Relaxed structures from a DFT study of Al substituting for W at the (211) twin boundary in C11b WSi2

They can include metastable forms and reference structures, such as a clean host or a free molecule. Learned potentials proposed many of the starting structures, and made any amorphous part.

A periodic cell (AlSi108W53), relaxed in r2SCAN with the first 27 atoms held:
162
Lattice="9.3358 3.9674 0 -2.8725 7.9348 0 0 0 25.8618" pbc="T T T"
W 0.801 2.884 0
Si 3.208 4.11 0
Si 0.976 5.38 0
Si 8.158 5.38 0
W 2.955 6.852 0
Si -1.82 8.077 0
Si 5.362 8.077 0
Si 3.13 9.347 0
W 5.109 10.819 0
Si 2.856 1.69 1.214
Si 5.011 5.657 1.214
Si 7.165 9.625 1.214
W 5.042 3.079 1.57
W 0.015 7.047 1.57
W 7.197 7.046 1.57
Si 0.013 4.447 1.991
Si 7.195 4.447 1.991
Si 2.168 8.414 1.991
Si 0.013 4.447 23.871
Si 7.195 4.447 23.871
Si 2.168 8.414 23.871
W 5.042 3.079 24.292
W 0.015 7.047 24.292
W 7.197 7.046 24.292
Si 2.856 1.69 24.648
Si 5.011 5.657 24.648
Si 7.165 9.625 24.648
Si 0.039 1.906 2.445
Si 2.194 5.873 2.443
Si 4.349 9.841 2.443
W 2.15 3.313 2.962
W 4.303 7.281 2.958
W 6.459 11.249 2.966
Si 4.292 4.708 3.423
Si -0.734 8.677 3.426
Si 6.446 8.676 3.424
Si 4.323 2.175 3.859
Si -0.702 6.143 3.862
Si 6.477 6.143 3.861
W -0.709 3.571 4.344
W 6.47 3.57 4.344
W 1.443 7.537 4.344
Si 1.44 4.984 4.838
Si 8.624 4.985 4.841
Si 3.598 8.95 4.837
Si 1.454 2.444 5.269
Si 3.612 6.409 5.259
Si 5.766 10.378 5.27
W 3.609 3.841 5.774
W -1.41 7.811 5.79
W 5.762 7.804 5.773
Si -1.426 5.236 6.234
Si 5.757 5.236 6.234
Si 0.736 9.206 6.228
Si 5.764 2.703 6.697
Si 0.745 6.663 6.7
Si 7.914 6.67 6.695
W 0.726 4.1 7.165
W 7.905 4.101 7.16
W 2.891 8.061 7.16
Si 0.725 1.531 7.666
Si 2.885 5.49 7.662
Si 5.036 9.463 7.66
Si 2.886 2.943 8.095
Si -2.137 6.921 8.1
Si 5.044 6.913 8.103
W 5.04 4.34 8.626
W 0.04 8.335 8.615
W 7.183 8.337 8.596
Si 2.182 9.703 9.01
Si 0.011 5.763 9.07
Si 7.201 5.769 9.061
Si 0.049 3.223 9.511
Si 7.238 3.231 9.501
Si 2.201 7.171 9.499
W 0.032 0.664 9.95
W 2.197 4.616 9.954
W 4.304 8.605 9.98
Si 2.128 2.05 10.52
Si 4.292 6.043 10.525
Si 6.472 10.013 10.495
Si -0.702 7.483 10.944
Si 6.479 7.46 10.939
Si 4.333 3.522 10.974
W 6.505 4.866 11.343
W -0.707 4.851 11.351
Al 1.8 8.676 11.6
Si -0.681 2.286 11.715
Si 1.451 6.148 11.735
Si 3.827 10.312 11.761
Si 3.29 2.527 12.84
W 1.294 1.093 12.94
Si -1.683 6.531 12.915
Si 5.541 6.489 12.9
Si 1.078 3.822 13.025
Si 8.308 3.834 13.029
W 3.504 5.059 12.967
W 5.714 8.994 12.956
Si 3.483 7.697 13.471
Si -0.75 2.281 14.147
Si 1.39 6.254 14.114
Si 3.489 10.239 14.065
W -0.773 4.861 14.512
W 6.415 4.856 14.521
W 1.378 8.831 14.485
Si 4.251 3.48 14.917
Si 6.446 7.437 14.943
Si -0.766 7.462 14.928
Si 2.077 2.068 15.357
Si 4.255 6.011 15.402
Si 6.39 9.994 15.37
W 4.266 8.573 15.839
W -0.029 0.647 15.886
W 2.129 4.626 15.879
Si 7.166 3.212 16.342
Si -0.011 3.224 16.36
Si 2.131 7.174 16.373
Si -0.04 5.759 16.796
Si 7.148 5.752 16.805
Si 2.115 9.723 16.794
W 5 4.353 17.276
W -0.027 8.331 17.266
W 7.146 8.332 17.277
Si 2.847 2.952 17.761
Si -2.177 6.918 17.767
Si 5.003 6.919 17.764
Si 0.686 1.523 18.2
Si 2.842 5.486 18.203
Si 5.002 9.456 18.218
W 0.69 4.096 18.695
W 7.872 4.092 18.692
W 2.851 8.065 18.689
Si 5.725 2.697 19.165
Si 0.699 6.665 19.167
Si 7.881 6.665 19.169
Si -1.459 5.234 19.631
Si 5.721 5.232 19.629
Si 0.695 9.201 19.626
W 3.574 3.835 20.092
W -1.451 7.804 20.09
W 5.729 7.801 20.093
Si 1.427 2.439 20.594
Si 3.583 6.406 20.596
Si 5.737 10.374 20.595
Si 1.416 4.981 21.023
Si 8.597 4.981 21.021
Si 3.57 8.948 21.023
W -0.731 3.568 21.519
W 6.45 3.567 21.518
W 1.424 7.535 21.516
Si 4.304 2.172 22.001
Si -0.722 6.14 22.002
Si 6.46 6.139 22.003
Si 4.276 4.707 22.438
Si -0.75 8.675 22.438
Si 6.431 8.674 22.439
W 2.135 3.31 22.903
W 4.29 7.277 22.903
W 6.444 11.245 22.902
Si 0.029 1.904 23.414
Si 2.184 5.872 23.415
Si 4.338 9.839 23.415

A periodic cell (AlSi108W53), relaxed in r2SCAN with the first 27 atoms held:
162
Lattice="9.3358 3.9674 0 -2.8725 7.9348 0 0 0 25.8618" pbc="T T T"
W 0.801 2.884 0
Si 3.208 4.11 0
Si 0.976 5.38 0
Si 8.158 5.38 0
W 2.955 6.852 0
Si -1.82 8.077 0
Si 5.362 8.077 0
Si 3.13 9.347 0
W 5.109 10.819 0
Si 2.856 1.69 1.214
Si 5.011 5.657 1.214
Si 7.165 9.625 1.214
W 5.042 3.079 1.57
W 0.015 7.047 1.57
W 7.197 7.046 1.57
Si 0.013 4.447 1.991
Si 7.195 4.447 1.991
Si 2.168 8.414 1.991
Si 0.013 4.447 23.871
Si 7.195 4.447 23.871
Si 2.168 8.414 23.871
W 5.042 3.079 24.292
W 0.015 7.047 24.292
W 7.197 7.046 24.292
Si 2.856 1.69 24.648
Si 5.011 5.657 24.648
Si 7.165 9.625 24.648
Si 0.035 1.904 2.443
Si 2.189 5.87 2.437
Si 4.344 9.838 2.441
W 2.139 3.308 2.961
W 4.295 7.277 2.963
W 6.451 11.244 2.964
Si 4.284 4.704 3.415
Si -0.744 8.672 3.419
Si 6.438 8.673 3.424
Si 4.317 2.168 3.85
Si -0.715 6.139 3.858
Si 6.47 6.139 3.859
W 6.461 3.565 4.344
W 1.431 7.533 4.345
W -0.713 3.57 4.368
Si 1.436 4.981 4.829
Si 8.608 4.976 4.839
Si 3.582 8.945 4.84
Si 1.45 2.431 5.26
Si 3.598 6.405 5.263
Si 5.744 10.37 5.264
W 3.598 3.825 5.761
W -1.44 7.801 5.776
W 5.741 7.8 5.771
Si -1.45 5.232 6.232
Si 5.74 5.228 6.222
Si 0.714 9.191 6.228
Si 5.744 2.684 6.693
Si 0.718 6.659 6.694
Si 7.894 6.657 6.7
W 0.731 4.095 7.192
W 7.873 4.09 7.177
W 2.864 8.039 7.18
Si 2.886 5.474 7.605
Si 0.71 1.517 7.66
Si 5.016 9.451 7.662
Si 2.894 2.935 8.058
Si -2.16 6.913 8.091
Si 5.034 6.905 8.095
W 5.002 4.351 8.613
W 0.016 8.316 8.6
W 7.174 8.326 8.578
Si -0.064 5.751 9.043
Si 7.181 5.751 9.075
Si 2.161 9.715 9.078
Si -0.035 3.211 9.486
Si 7.225 3.208 9.529
Si 2.191 7.188 9.551
W 0.028 0.656 9.96
W 4.332 8.572 9.963
Al 2.139 4.558 10.063
Si 2.13 2.012 10.504
Si 4.339 6.019 10.534
Si 6.431 9.993 10.491
Si 6.465 7.443 10.934
Si 4.419 3.469 10.988
Si -0.72 7.448 10.952
W -0.725 4.842 11.341
W 6.501 4.846 11.368
W 1.44 8.824 11.365
Si -0.665 2.288 11.727
Si 3.647 10.189 11.746
Si 1.435 6.257 11.825
W 1.355 1.096 12.93
Si 3.325 2.58 12.914
W 3.55 5.074 12.912
Si -1.682 6.535 12.935
Si 5.527 6.527 12.929
W 5.694 9.014 12.924
Si 1.098 3.845 13.022
Si 8.298 3.818 12.978
Si 3.279 7.8 13.026
Si -0.723 2.288 14.144
Si 1.403 6.29 14.144
Si 3.579 10.228 14.135
W -0.761 4.862 14.511
W 6.445 4.861 14.512
W 1.393 8.847 14.524
Si 4.291 3.492 14.925
Si -0.743 7.467 14.94
Si 6.445 7.46 14.936
Si 2.109 2.076 15.386
Si 4.261 6.032 15.368
Si 6.414 10.006 15.383
W -0.001 0.662 15.886
W 2.148 4.632 15.87
W 4.305 8.594 15.874
Si 0.008 3.233 16.361
Si 7.192 3.23 16.358
Si 2.162 7.204 16.357
Si -0.018 5.77 16.801
Si 7.164 5.767 16.801
Si 2.137 9.74 16.8
W 5.016 4.374 17.277
W -0.012 8.341 17.285
W 7.169 8.34 17.279
Si 2.867 2.962 17.77
Si -2.16 6.926 17.774
Si 5.02 6.926 17.77
Si 0.703 1.533 18.203
Si 2.856 5.5 18.198
Si 5.01 9.465 18.202
W 0.707 4.106 18.697
W 7.888 4.104 18.698
W 2.862 8.073 18.698
Si 5.74 2.706 19.168
Si 0.713 6.674 19.168
Si 7.894 6.673 19.169
Si -1.448 5.242 19.632
Si 5.734 5.242 19.63
Si 0.707 9.21 19.631
W 3.586 3.843 20.095
W -1.442 7.809 20.097
W 5.74 7.809 20.095
Si 1.438 2.446 20.596
Si 3.591 6.413 20.595
Si 5.746 10.38 20.596
Si 1.425 4.988 21.023
Si 8.606 4.987 21.024
Si 3.579 8.955 21.023
W -0.723 3.573 21.52
W 6.458 3.573 21.52
W 1.431 7.54 21.52
Si 4.311 2.177 22.002
Si -0.716 6.144 22.002
Si 6.465 6.144 22.002
Si 4.282 4.711 22.439
Si -0.745 8.679 22.439
Si 6.436 8.678 22.439
W 2.14 3.315 22.905
W 4.294 7.281 22.905
W 6.449 11.249 22.905
Si 0.032 1.906 23.416
Si 2.187 5.874 23.415
Si 4.341 9.841 23.416

A periodic cell (AlSi108W53), relaxed in r2SCAN with the first 27 atoms held:
162
Lattice="9.3358 3.9674 0 -2.8725 7.9348 0 0 0 25.8618" pbc="T T T"
W 0.801 2.884 0
Si 3.208 4.11 0
Si 0.976 5.38 0
Si 8.158 5.38 0
W 2.955 6.852 0
Si -1.82 8.077 0
Si 5.362 8.077 0
Si 3.13 9.347 0
W 5.109 10.819 0
Si 2.856 1.69 1.214
Si 5.011 5.657 1.214
Si 7.165 9.625 1.214
W 5.042 3.079 1.57
W 0.015 7.047 1.57
W 7.197 7.046 1.57
Si 0.013 4.447 1.991
Si 7.195 4.447 1.991
Si 2.168 8.414 1.991
Si 0.013 4.447 23.871
Si 7.195 4.447 23.871
Si 2.168 8.414 23.871
W 5.042 3.079 24.292
W 0.015 7.047 24.292
W 7.197 7.046 24.292
Si 2.856 1.69 24.648
Si 5.011 5.657 24.648
Si 7.165 9.625 24.648
Si 0.035 1.904 2.442
Si 2.19 5.871 2.441
Si 4.345 9.84 2.442
W 2.143 3.312 2.954
W 4.298 7.28 2.955
W 6.451 11.247 2.955
Si 4.286 4.709 3.42
Si -0.742 8.675 3.42
Si 6.439 8.676 3.422
Si 4.316 2.174 3.857
Si -0.713 6.14 3.858
Si 6.469 6.141 3.86
W -0.719 3.567 4.338
W 6.464 3.569 4.341
W 1.436 7.535 4.336
Si 1.43 4.981 4.833
Si 8.612 4.983 4.838
Si 3.585 8.95 4.834
Si 1.443 2.439 5.26
Si 3.598 6.407 5.261
Si 5.753 10.375 5.266
W 3.593 3.835 5.759
W -1.435 7.802 5.76
W 5.748 7.804 5.764
Si -1.441 5.234 6.228
Si 5.741 5.235 6.231
Si 0.716 9.2 6.22
Si 5.75 2.699 6.69
Si 0.723 6.66 6.683
Si 7.902 6.668 6.693
W 0.715 4.095 7.155
W 7.898 4.1 7.167
W 2.869 8.062 7.152
Si 0.715 1.526 7.649
Si 2.866 5.488 7.651
Si 5.016 9.458 7.659
Si 2.879 2.949 8.079
Si -2.147 6.913 8.089
Si 5.027 6.917 8.084
W 5.022 4.364 8.579
W 0.007 8.321 8.562
W 7.178 8.336 8.585
Si 2.147 9.726 9.046
Si -0.008 5.753 9.06
Si 7.167 5.765 9.062
Si 0.017 3.218 9.511
Si 7.195 3.223 9.511
Si 2.174 7.181 9.49
W 0.014 0.66 9.951
W 2.163 4.605 9.967
W 4.307 8.588 9.965
Si 2.135 2.034 10.41
Si 4.271 6.018 10.474
Si 6.421 9.996 10.48
Si -0.723 7.45 10.916
Si 6.444 7.454 10.935
Si 4.286 3.471 10.952
W 6.423 4.85 11.349
W 1.422 8.81 11.319
W -0.724 4.84 11.363
Si -0.787 2.278 11.738
Si 1.461 6.253 11.71
Si 3.565 10.196 11.719
Al 1.129 1.031 12.927
Si 3.222 2.481 12.932
Si 8.124 3.706 12.93
Si 1.134 3.913 12.933
W 3.507 5.021 12.931
Si -1.72 6.513 12.931
Si 5.455 6.517 12.931
Si 3.238 7.797 12.93
W 5.662 9.004 12.931
Si -0.784 2.279 14.123
Si 3.566 10.196 14.143
Si 1.461 6.254 14.152
W -0.724 4.841 14.5
W 6.424 4.85 14.513
W 1.423 8.81 14.544
Si 4.287 3.472 14.911
Si -0.723 7.451 14.946
Si 6.445 7.454 14.928
Si 4.272 6.018 15.388
Si 6.421 9.996 15.383
Si 2.135 2.034 15.451
W 0.014 0.66 15.912
W 2.163 4.605 15.895
W 4.308 8.588 15.897
Si 0.017 3.218 16.351
Si 7.196 3.223 16.352
Si 2.174 7.181 16.373
Si -0.008 5.753 16.802
Si 7.167 5.766 16.799
Si 2.147 9.727 16.816
W 5.022 4.364 17.283
W 0.007 8.321 17.3
W 7.177 8.336 17.277
Si 2.879 2.949 17.783
Si -2.147 6.913 17.773
Si 5.028 6.917 17.778
Si 0.715 1.526 18.213
Si 2.866 5.488 18.211
Si 5.016 9.458 18.204
W 0.715 4.095 18.708
W 7.898 4.1 18.695
W 2.869 8.062 18.71
Si 5.75 2.699 19.172
Si 0.722 6.66 19.179
Si 7.902 6.668 19.169
Si -1.441 5.234 19.634
Si 5.741 5.235 19.63
Si 0.717 9.2 19.642
W 3.593 3.835 20.102
W -1.434 7.802 20.102
W 5.748 7.804 20.098
Si 1.443 2.44 20.602
Si 3.599 6.407 20.601
Si 5.754 10.376 20.596
Si 1.431 4.981 21.029
Si 8.612 4.983 21.024
Si 3.586 8.95 21.028
W -0.719 3.568 21.524
W 6.464 3.569 21.522
W 1.437 7.535 21.526
Si 4.316 2.173 22.005
Si -0.712 6.14 22.005
Si 6.47 6.141 22.003
Si 4.286 4.709 22.441
Si -0.742 8.675 22.441
Si 6.439 8.676 22.44
W 2.144 3.312 22.908
W 4.298 7.28 22.907
W 6.452 11.247 22.906
Si 0.035 1.904 23.419
Si 2.191 5.871 23.421
Si 4.345 9.84 23.419

A slab (AlSi108W53), relaxed in r2SCAN with the first 27 atoms held:
162
Lattice="9.3358 3.9674 0 -2.8725 7.9348 0 0 0 38.05" pbc="T T F"
Si 0.029 4.459 16.328
Si 7.211 4.459 16.328
Si 2.183 8.426 16.328
W 5.057 3.091 16.752
W 0.03 7.058 16.752
W 7.212 7.058 16.752
Si 2.868 1.698 17.099
Si 5.023 5.665 17.099
Si 7.177 9.633 17.099
W 0.805 2.892 18.322
Si 3.208 4.113 18.301
Si 0.98 5.388 18.327
Si 8.161 5.387 18.327
W 2.959 6.859 18.322
Si -1.819 8.081 18.301
Si 5.363 8.081 18.301
Si 3.134 9.355 18.327
W 5.113 10.826 18.322
Si 2.838 1.694 19.545
Si 4.993 5.662 19.545
Si 7.147 9.629 19.545
W 5.024 3.082 19.888
W -0.003 7.05 19.888
W 7.179 7.05 19.888
Si 0.002 4.45 20.311
Si 7.183 4.449 20.311
Si 2.156 8.417 20.311
Si 1.235 6.332 6.494
Si 8.416 6.332 6.494
Si 3.389 10.299 6.494
W -0.725 4.819 7.057
W 6.456 4.819 7.057
W 1.429 8.786 7.057
Si 4.273 3.494 7.413
Si -0.754 7.461 7.413
Si 6.428 7.461 7.413
Si 2.178 2.005 7.846
Si 4.332 5.972 7.846
Si 6.486 9.94 7.846
W 0.004 0.66 8.361
W 2.158 4.627 8.361
W 4.312 8.594 8.361
Si 0.028 3.202 8.73
Si 7.209 3.202 8.73
Si 2.182 7.169 8.73
Si 0.004 5.775 9.274
Si 7.186 5.775 9.274
Si 2.159 9.743 9.274
W 5.041 4.364 9.784
W 0.014 8.331 9.784
W 7.195 8.331 9.784
Si 2.884 2.96 10.198
Si -2.143 6.927 10.198
Si 5.038 6.927 10.198
Si 0.731 1.537 10.644
Si 2.885 5.504 10.644
Si 5.04 9.471 10.644
W 0.737 4.106 11.154
W 7.918 4.106 11.154
W 2.891 8.073 11.154
Si 5.768 2.704 11.621
Si 0.741 6.671 11.621
Si 7.923 6.671 11.621
Si -1.421 5.253 12.089
Si 5.76 5.253 12.089
Si 0.734 9.22 12.089
W 3.608 3.848 12.567
W -1.419 7.816 12.567
W 5.763 7.816 12.567
Si 1.462 2.45 13.047
Si 3.616 6.417 13.047
Si 5.771 10.385 13.046
Si 1.448 4.995 13.47
Si 8.629 4.995 13.47
Si 3.602 8.962 13.471
W -0.699 3.582 13.981
W 6.482 3.581 13.981
W 1.456 7.549 13.981
Si 4.332 2.186 14.457
Si -0.695 6.153 14.457
Si 6.487 6.153 14.457
Si 4.301 4.722 14.888
Si -0.726 8.69 14.888
Si 6.455 8.69 14.888
W 2.158 3.325 15.372
W 4.312 7.293 15.372
W 6.467 11.26 15.372
Si 0.05 1.916 15.87
Si 2.204 5.883 15.87
Si 4.358 9.851 15.87
Si 0.023 1.91 20.769
Si 2.178 5.877 20.767
Si 4.332 9.845 20.769
W 2.13 3.317 21.282
W 4.285 7.285 21.282
W 6.438 11.252 21.282
Si 4.272 4.713 21.75
Si -0.757 8.68 21.75
Si 6.425 8.68 21.75
Si 4.304 2.177 22.182
Si -0.725 6.144 22.184
Si 6.457 6.144 22.184
W -0.732 3.572 22.66
W 6.451 3.573 22.661
W 1.423 7.539 22.658
Si 1.416 4.988 23.163
Si 8.598 4.989 23.168
Si 3.57 8.957 23.165
Si 1.431 2.445 23.588
Si 3.587 6.412 23.588
Si 5.741 10.381 23.591
W 3.581 3.843 24.088
W -1.447 7.809 24.088
W 5.736 7.81 24.09
Si -1.453 5.24 24.56
Si 5.733 5.24 24.561
Si 0.704 9.206 24.554
Si 5.735 2.702 25.025
Si 0.707 6.667 25.02
Si 7.885 6.67 25.027
W 0.703 4.101 25.482
W 7.889 4.105 25.496
W 2.857 8.069 25.478
Si 0.712 1.54 25.963
Si 2.861 5.503 25.961
Si 5.013 9.471 25.963
Si 2.865 2.959 26.426
Si -2.161 6.921 26.431
Si 5.014 6.924 26.433
W 5.01 4.359 26.898
W -0.005 8.32 26.893
W 7.163 8.329 26.905
Si -0.022 5.743 27.402
Si 7.159 5.76 27.411
Si 2.134 9.723 27.395
Si 2.14 7.168 27.847
Si -0.028 3.211 27.851
Si 7.16 3.214 27.858
W -0.001 0.657 28.29
W 2.128 4.599 28.293
W 4.274 8.579 28.276
Si 2.145 2.056 28.741
Si 4.285 6.028 28.793
Si 6.436 9.998 28.796
Si 4.315 3.469 29.286
Si -0.704 7.397 29.252
Si 6.431 7.443 29.328
W -0.736 4.889 29.706
W 6.449 4.889 29.69
W 1.408 8.849 29.677
Si -0.779 2.27 30.178
Si 1.445 6.246 30.238
Si 3.577 10.215 30.228
Si 8.532 3.739 30.657
Si 1.4 3.786 30.667
Si 3.534 7.713 30.659
W 3.564 5.062 31
W 5.7 9.083 31.01
Al 1.555 1.025 31.146
Si 3.637 2.622 31.54
Si 5.498 6.605 31.599
Si -1.574 6.391 31.694

A slab (AlSi108W53), relaxed in r2SCAN with the first 27 atoms held:
162
Lattice="9.3358 3.9674 0 -2.8725 7.9348 0 0 0 38.05" pbc="T T F"
Si 0.029 4.459 16.328
Si 7.211 4.459 16.328
Si 2.183 8.426 16.328
W 5.057 3.091 16.752
W 0.03 7.058 16.752
W 7.212 7.058 16.752
Si 2.868 1.698 17.099
Si 5.023 5.665 17.099
Si 7.177 9.633 17.099
W 0.805 2.892 18.322
Si 3.208 4.113 18.301
Si 0.98 5.388 18.327
Si 8.161 5.387 18.327
W 2.959 6.859 18.322
Si -1.819 8.081 18.301
Si 5.363 8.081 18.301
Si 3.134 9.355 18.327
W 5.113 10.826 18.322
Si 2.838 1.694 19.545
Si 4.993 5.662 19.545
Si 7.147 9.629 19.545
W 5.024 3.082 19.888
W -0.003 7.05 19.888
W 7.179 7.05 19.888
Si 0.002 4.45 20.311
Si 7.183 4.449 20.311
Si 2.156 8.417 20.311
Si 1.328 6.142 6.362
Si 8.399 6.353 6.453
Si 3.67 10.303 6.515
Al 1.581 8.711 6.913
W -0.732 4.864 7.043
W 6.468 4.809 7.054
Si 4.304 3.534 7.386
Si -0.775 7.453 7.396
Si 6.437 7.461 7.395
Si 4.349 5.994 7.817
Si 6.481 9.962 7.827
Si 2.123 2.017 7.878
W 2.167 4.636 8.349
W 0.016 0.668 8.366
W 4.312 8.595 8.378
Si -0.003 3.223 8.723
Si 7.217 3.216 8.767
Si 2.199 7.144 8.799
Si 0.003 5.778 9.26
Si 7.189 5.775 9.264
Si 2.177 9.738 9.317
W 5.032 4.346 9.76
W 0.031 8.339 9.761
W 7.179 8.326 9.777
Si 2.875 2.958 10.206
Si -2.145 6.928 10.199
Si 5.043 6.915 10.21
Si 0.727 1.542 10.643
Si 2.882 5.492 10.652
Si 5.038 9.472 10.66
W 0.729 4.111 11.15
W 7.911 4.108 11.157
W 2.896 8.07 11.162
Si 5.769 2.709 11.63
Si 0.743 6.67 11.624
Si 7.918 6.674 11.623
Si -1.423 5.251 12.088
Si 5.76 5.251 12.09
Si 0.739 9.222 12.087
W -1.413 7.819 12.549
W 3.608 3.848 12.564
W 5.763 7.816 12.568
Si 1.46 2.452 13.047
Si 5.773 10.387 13.05
Si 3.617 6.417 13.054
Si 1.445 4.994 13.473
Si 8.63 4.995 13.472
Si 3.603 8.96 13.48
W -0.699 3.581 13.979
W 6.482 3.582 13.981
W 1.454 7.548 13.981
Si 4.332 2.186 14.459
Si -0.694 6.154 14.457
Si 6.487 6.153 14.459
Si 4.301 4.721 14.892
Si -0.725 8.689 14.887
Si 6.455 8.689 14.89
W 2.158 3.325 15.369
W 4.313 7.293 15.372
W 6.469 11.261 15.368
Si 0.05 1.917 15.872
Si 2.203 5.884 15.871
Si 4.36 9.852 15.875
Si 0.023 1.909 20.77
Si 2.177 5.877 20.77
Si 4.331 9.844 20.771
W 2.13 3.317 21.281
W 4.284 7.284 21.281
W 6.438 11.252 21.28
Si 4.271 4.713 21.751
Si -0.756 8.68 21.751
Si 6.425 8.68 21.751
Si 4.302 2.176 22.184
Si -0.725 6.143 22.184
Si 6.457 6.143 22.185
W -0.733 3.572 22.657
W 6.449 3.572 22.657
W 1.422 7.539 22.658
Si 1.415 4.989 23.167
Si 8.596 4.989 23.167
Si 3.569 8.956 23.168
Si 1.431 2.444 23.589
Si 3.586 6.411 23.589
Si 5.74 10.379 23.589
W 3.58 3.841 24.088
W -1.447 7.809 24.088
W 5.735 7.809 24.088
Si -1.451 5.239 24.561
Si 5.73 5.24 24.561
Si 0.703 9.207 24.561
Si 5.731 2.699 25.028
Si 0.704 6.667 25.028
Si 7.886 6.667 25.028
W 0.701 4.1 25.479
W 7.883 4.1 25.479
W 2.856 8.068 25.479
Si 0.706 1.536 25.962
Si 2.86 5.504 25.962
Si 5.014 9.471 25.962
Si 2.862 2.953 26.434
Si -2.165 6.92 26.434
Si 5.016 6.92 26.434
W 5.015 4.356 26.9
W -0.012 8.323 26.9
W 7.169 8.323 26.9
Si -0.021 5.754 27.41
Si 7.16 5.754 27.41
Si 2.133 9.721 27.41
Si -0.021 3.212 27.859
Si 7.16 3.212 27.859
Si 2.133 7.179 27.859
W -0.02 0.648 28.268
W 2.134 4.615 28.268
W 4.289 8.582 28.268
Si 2.125 2.059 28.782
Si 4.279 6.026 28.782
Si 6.434 9.994 28.782
Si 4.304 3.453 29.322
Si -0.723 7.421 29.322
Si 6.458 7.421 29.322
W -0.747 4.879 29.694
W 6.434 4.879 29.694
W 1.407 8.846 29.694
Si -0.729 2.256 30.21
Si 1.426 6.223 30.21
Si 3.58 10.191 30.21
Si 1.368 3.744 30.64
Si 8.549 3.744 30.64
Si 3.522 7.712 30.64
W 1.395 1.102 30.996
W 3.549 5.069 30.996
W 5.704 9.037 30.996
Si 3.356 2.615 31.559
Si -1.671 6.582 31.559
Si 5.511 6.582 31.559
